Relaxed surfaces of Sr3K2Si8 (P-43m)

Miller indices refer to the conventional cell with roughly a = 9.1 Å. A slab's termination, or an adsorbate's site, needn't be the most stable one. Unless it was free, the lattice is the bulk crystal's, which may come from another functional.

A (111) slab (16 K, 64 Si and 24 Sr atoms), relaxed in r2SCAN with the first 28 atoms held:
104
Lattice="12.9269 0 0 0 22.3901 0 0 0 26.1148" pbc="T T F"
K 0 2.945 11.944
K 3.913 9.723 11.944
K 9.014 9.723 11.944
K 6.463 14.14 11.944
K 2.55 20.918 11.944
K 10.377 20.918 11.944
K 6.463 3.732 13.057
K 0 14.927 13.057
Sr 3.232 1.866 13.542
Sr 9.695 1.866 13.542
Sr 6.463 7.463 13.542
Sr 3.232 13.061 13.542
Sr 9.695 13.061 13.542
Sr 0 18.658 13.542
Si 0 0 13.601
Si 6.463 11.195 13.601
Si 2.205 4.831 13.962
Si 10.722 4.831 13.962
Si 3.382 6.87 13.962
Si 9.545 6.87 13.962
Si 1.177 10.689 13.962
Si 11.75 10.689 13.962
Si 4.258 16.027 13.962
Si 8.669 16.027 13.962
Si 3.082 18.065 13.962
Si 9.845 18.065 13.962
Si 5.287 21.884 13.962
Si 7.64 21.884 13.962
Sr 0 4.598 7.949
Sr 3.48 20.593 8.332
Sr 9.447 20.593 8.332
Si 0 7.714 8.372
Sr 3.336 9.487 8.393
Sr 9.591 9.487 8.393
Sr 6.463 14.447 8.407
Si 6.463 19.51 8.43
K 0 0.409 8.64
Si 4.03 1.294 8.615
Si 8.896 1.294 8.615
Si 3.397 14.356 8.746
Si 9.53 14.356 8.746
Si 5.303 7.084 8.758
Si 7.624 7.084 8.758
Si 2.235 12.361 8.779
Si 10.692 12.361 8.779
Si 1.168 18.506 8.784
Si 11.759 18.506 8.784
Si 2.496 3.025 9.065
Si 10.431 3.025 9.065
Si 6.463 17.489 9.699
Si 6.463 8.722 10.169
Si 4.261 12.517 10.153
Si 8.666 12.517 10.153
Si 0 6.326 10.45
Si 1.182 8.349 10.397
Si 11.745 8.349 10.397
Si 0 19.946 10.36
Sr 6.463 0.13 10.46
Si 2.498 1.153 10.52
Si 10.429 1.153 10.52
Si 4.369 2.673 10.522
Si 8.557 2.673 10.522
Si 0 17.529 10.614
Si 5.303 19.386 10.604
Si 7.624 19.386 10.604
Si 6.463 6.315 10.679
Si 2.224 13.747 10.705
Si 10.703 13.747 10.705
Sr 3.208 16.854 10.668
Sr 9.719 16.854 10.668
Sr 3.235 5.711 10.771
Sr 9.692 5.711 10.771
Sr 0 11.361 10.799
Si 4.386 4.939 15.04
Si 8.541 4.939 15.04
Si 0 12.539 15.021
Si 6.463 1.315 15.114
Si 2.103 16.123 15.092
Si 10.824 16.123 15.092
Si 1.179 0.72 15.728
Si 11.748 0.72 15.728
Si 6.463 9.805 15.704
Si 5.272 11.849 15.738
Si 7.655 11.849 15.738
Sr 6.463 14.952 15.836
Sr 3.277 20.519 15.836
Sr 9.65 20.519 15.836
Si 0 21.048 15.754
Sr 0 3.987 15.964
Sr 3.024 9.205 15.959
Sr 9.903 9.205 15.959
Si 2.51 6.015 16.063
Si 10.416 6.015 16.063
Si 0 10.396 16.075
Si 3.974 17.224 16.068
Si 8.953 17.224 16.068
Si 6.463 21.532 16.075
K 4.09 2.438 17.086
K 8.837 2.438 17.086
K 6.463 6.433 17.068
K 2.316 13.485 17.081
K 10.611 13.485 17.081
K 0 17.643 17.08
K 6.463 18.662 17.554

A (100) slab (16 K, 64 Si and 24 Sr atoms), relaxed in r2SCAN with the first 58 atoms held:
104
Lattice="9.1407 0 0 0 18.2814 0 0 0 33.8414" pbc="T T F"
Sr 0 0 12.35
Sr 4.57 0 12.35
Sr 0 4.57 12.35
Sr 0 9.141 12.35
Sr 4.57 9.141 12.35
Sr 0 13.711 12.35
Si 2.179 2.179 13.078
Si 6.962 6.962 13.078
Si 2.179 11.32 13.078
Si 6.962 16.102 13.078
Si 3.843 2.179 14.742
Si 2.179 3.843 14.742
Si 6.962 5.298 14.742
Si 5.298 6.962 14.742
Si 3.843 11.32 14.742
Si 2.179 12.984 14.742
Si 6.962 14.438 14.742
Si 5.298 16.102 14.742
K 7.338 1.803 15.118
K 1.803 7.338 15.118
K 7.338 10.944 15.118
K 1.803 16.478 15.118
Si 1.557 1.557 15.363
Si 7.583 7.583 15.363
Si 1.557 10.698 15.363
Si 7.583 16.724 15.363
Sr 4.57 0 16.921
Sr 0 4.57 16.921
Sr 4.57 4.57 16.921
Sr 4.57 9.141 16.921
Sr 0 13.711 16.921
Sr 4.57 13.711 16.921
Si 7.583 1.557 18.478
Si 1.557 7.583 18.478
Si 7.583 10.698 18.478
Si 1.557 16.724 18.478
K 1.803 1.803 18.724
K 7.338 7.338 18.724
K 1.803 10.944 18.724
K 7.338 16.478 18.724
Si 5.298 2.179 19.1
Si 6.962 3.843 19.1
Si 2.179 5.298 19.1
Si 3.843 6.962 19.1
Si 5.298 11.32 19.1
Si 6.962 12.984 19.1
Si 2.179 14.438 19.1
Si 3.843 16.102 19.1
Si 6.962 2.179 20.764
Si 2.179 6.962 20.764
Si 6.962 11.32 20.764
Si 2.179 16.102 20.764
Sr 0 0 21.491
Sr 4.57 0 21.491
Sr 0 4.57 21.491
Sr 0 9.141 21.491
Sr 4.57 9.141 21.491
Sr 0 13.711 21.491
K 8.808 8.938 7.852
Sr 4.553 18.26 8.355
K 7.297 15.254 9.435
Si 3.088 6.654 9.509
K 2.365 3.477 9.726
Si 1.604 15.022 9.708
Si 8.032 2.586 9.776
Sr 2.42 11.859 9.806
Si 5.621 2.426 9.884
K 6.275 5.837 9.938
Si 8.11 11.731 9.857
Si 2.035 17.353 9.895
Si 7.05 0.455 10.05
Si 0.713 6.771 10.021
Si 5.718 12.065 9.991
Si 2.123 8.714 10.076
Si 6.66 9.861 10.118
Si 3.86 15.718 10.079
Si 2.334 6.971 11.777
Si 2.287 15.987 11.84
Si 6.844 2.097 11.85
Si 6.935 11.4 11.941
Sr 4.63 13.747 12.601
Sr 4.511 4.606 21.241
Si 2.206 2.259 21.901
Si 6.853 6.847 22.002
Si 2.297 11.238 21.991
Si 6.806 16.112 22.064
Si 2.481 0.72 23.724
Si 5.281 6.578 23.763
Si 2.091 9.596 23.792
Si 8.428 15.911 23.821
Si 7.017 17.854 23.765
Si 3.423 2.924 23.85
Si 7.106 8.213 23.946
K 2.866 14.978 23.903
Si 1.031 2.59 23.984
Sr 6.721 2.719 24.036
Si 3.52 11.566 23.958
Si 7.537 5.882 24.133
Si 1.109 11.727 24.066
K 6.776 12.618 24.115
Si 6.052 15.794 24.333
K 1.843 6.114 24.406
Sr 4.587 9.119 25.486
K 0.333 18.079 25.99

A (111) slab (8 K, 32 Si and 12 Sr atoms), relaxed in r2SCAN with the first 23 atoms held:
52
Lattice="12.9269 0 0 6.4635 11.195 0 0 0 25.0017" pbc="T T F"
Si 5.287 3.052 10.361
Si 7.64 3.052 10.361
Si 6.463 5.09 10.361
Si 12.927 4.917 10.606
Si 10.722 8.736 10.606
Si 15.132 8.736 10.606
Sr 6.463 0 10.903
Sr 3.232 5.598 10.903
Sr 9.695 5.598 10.903
K 2.55 1.472 11.944
K 10.377 1.472 11.944
K 6.463 8.25 11.944
K 12.927 7.463 13.057
Sr 12.927 3.732 13.542
Sr 9.695 9.329 13.542
Sr 16.159 9.329 13.542
Si 0 0 13.601
Si 5.287 0.506 13.962
Si 7.64 0.506 13.962
Si 3.082 4.325 13.962
Si 9.845 4.325 13.962
Si 4.258 6.364 13.962
Si 8.669 6.364 13.962
Sr 3.604 2.081 8.06
Sr 9.323 2.081 8.06
Sr 6.463 7.033 8.06
Si 6.463 3.732 8.327
K 0 0 8.543
Si 11.743 3.851 8.854
Si 14.111 3.851 8.854
Si 9.206 8.244 8.854
Si 16.647 8.244 8.854
Si 10.391 10.295 8.854
Si 15.463 10.295 8.854
Si 12.927 2.525 10.498
Si 8.65 9.933 10.498
Si 17.204 9.933 10.498
Si 10.847 6.263 15.042
Si 15.006 6.263 15.042
Si 12.927 9.865 15.042
Si 12.927 1.371 15.735
Si 7.651 10.509 15.735
Si 18.203 10.509 15.735
Sr 3.403 1.965 15.953
Sr 9.524 1.965 15.953
Sr 6.463 7.266 15.953
Si 6.463 0.84 16.054
Si 3.959 5.178 16.054
Si 8.968 5.178 16.054
K 12.927 4.754 17.079
K 10.58 8.818 17.079
K 15.274 8.818 17.079

A (221) slab (16 K, 64 Si and 24 Sr atoms), relaxed in r2SCAN with the first 39 atoms held:
104
Lattice="12.9269 0 0 6.4635 19.3904 0 0 0 28.7999" pbc="T T F"
Si 12.927 11.214 12.418
Si 2.205 4.801 12.489
Si 10.722 4.801 12.489
Si 6.463 11.114 12.701
Sr 6.463 2.154 12.802
Si 6.463 8.666 12.768
Sr 9.695 11.85 12.802
Sr 16.159 11.85 12.802
Si 3.382 2.84 13.044
Si 9.545 2.84 13.044
Si 11.75 9.253 12.972
Si 14.104 9.253 12.972
K 12.927 14.686 13.081
Si 4.261 4.995 13.806
Si 8.666 4.995 13.806
Si 12.927 17.97 13.874
Si 7.64 18.555 14.083
Si 18.214 18.555 14.083
Sr 12.927 6.463 14.325
Sr 9.695 16.159 14.325
Sr 16.159 16.159 14.325
K 6.463 14.231 14.367
Si 2.205 4.017 14.708
Si 10.722 4.017 14.708
K 3.913 8.164 14.926
K 9.014 8.164 14.926
Si 6.463 0.442 15.465
Si 10.722 13.419 15.536
Si 15.132 13.419 15.536
Si 12.927 0.342 15.748
Sr 3.232 1.077 15.849
Sr 9.695 1.077 15.849
Sr 6.463 10.772 15.849
Si 6.463 17.284 15.815
Si 11.75 17.871 16.019
Si 14.104 17.871 16.019
K 6.463 3.913 16.128
Si 9.545 11.458 16.091
Si 16.309 11.458 16.091
Si 7.431 1.354 7.832
Si 19.233 19.309 8.156
Sr 9.177 18.001 8.327
Sr 16.219 18.263 8.526
Si 5.291 0.732 8.644
Si 12.844 2.183 8.847
Si 6.327 2.79 9.413
Si 8.593 15.039 9.369
Si 17.059 15.22 9.352
Sr 12.869 12.344 9.602
Sr 9.555 2.742 9.853
Sr 3.074 2.823 9.853
K 12.869 5.41 10.047
K 12.801 16.79 10.014
Si 7.123 0.627 10.15
Si 1.066 0.528 10.204
Si 11.713 0.589 10.284
Si 15.254 14.119 10.453
Si 10.498 14.154 10.508
Si 12.931 9.253 10.831
Si 5.3 9.953 10.993
Si 7.621 9.955 10.99
Si 9.807 16.348 11.066
Si 15.767 16.332 11.124
Sr 6.386 16.997 11.108
Sr 3.232 7.706 11.377
Sr 9.663 7.692 11.429
K 6.44 5.641 11.467
Si 17.309 14.559 11.609
Si 8.406 14.503 11.652
K 10.389 19.191 12.011
K 15.613 19.123 12.38
Si 8.544 13.635 16.587
Si 17.308 13.631 16.597
Si 11.746 7.821 16.934
K 12.812 3.883 17.044
Sr 12.922 14.83 17.22
Si 6.508 7.312 17.311
Sr 3.495 5.274 17.432
Sr 9.619 5.521 17.503
Si 13.864 7.119 17.748
Si 10.403 12.836 17.869
Si 15.442 12.837 17.868
K 9.088 16.712 18.028
K 16.785 16.797 18.031
Si 4.657 2.36 18.375
Si 12.916 9.21 18.444
Si 8.73 2.741 18.451
Si 2.303 2.69 18.556
Sr 9.867 9.622 18.689
Sr 15.96 9.654 18.656
Si 6.443 9.23 18.832
Sr 12.989 0.611 18.856
K 6.477 12.866 19.007
Si 3.341 0.615 19.236
Si 9.799 0.82 19.304
Si 12.008 7.116 19.261
Si 5.208 7.264 19.405
Si 10.914 3.013 19.476
Si 7.578 7.247 19.52
Sr 6.386 4.124 20.271
Si 3.584 2.596 20.557
Si 9.035 2.427 20.844
K 13.791 4.671 20.76
K 9.981 5.611 21.45

A (110) slab (8 K, 32 Si and 12 Sr atoms), relaxed in r2SCAN with the first 21 atoms held:
52
Lattice="9.1407 0 0 0 12.9269 0 0 0 27.4612" pbc="T T F"
Sr 0 0 12.041
Si 5.298 3.382 12.041
K 1.803 3.913 12.041
Si 7.583 4.261 12.041
Sr 4.57 6.463 12.041
Si 7.583 8.666 12.041
K 1.803 9.014 12.041
Si 5.298 9.545 12.041
Si 6.962 2.205 13.218
Si 6.962 10.722 13.218
Si 2.179 1.177 14.246
Si 1.557 6.463 14.243
Si 2.179 11.75 14.246
K 7.338 6.463 14.591
Si 3.843 6.463 15.123
Sr 0 3.232 15.273
Sr 4.57 3.232 15.273
Sr 0 9.695 15.273
Sr 4.57 9.695 15.273
Si 3.843 0 15.423
K 7.338 0 15.954
Si 2.222 5.301 7.725
Si 2.222 7.626 7.725
Si 3.174 0 8.055
Si 0.835 0 8.347
K 6.526 0 8.451
Si 4.189 6.463 8.487
Sr 0.193 3.065 8.835
Sr 0.193 9.862 8.835
Sr 4.329 3.308 9.057
Sr 4.329 9.619 9.057
K 7.83 6.463 9.688
Si 2.197 6.463 9.882
Si 2.258 1.139 10.005
Si 2.258 11.788 10.005
Si 6.956 2.274 10.785
Si 6.956 10.653 10.785
Si 1.588 0 16.335
Si 2.178 5.286 16.305
Si 2.178 7.641 16.305
Si 6.819 4.351 17.119
Si 6.819 8.576 17.119
Si 7.473 2.181 18.007
Si 7.473 10.746 18.007
Sr 8.847 6.463 18.332
Sr 5.14 0 18.48
Si 5.299 3.222 18.512
Si 5.299 9.705 18.512
K 1.597 2.632 18.799
K 1.597 10.295 18.799
Si 7.304 4.019 19.478
Si 7.304 8.908 19.478
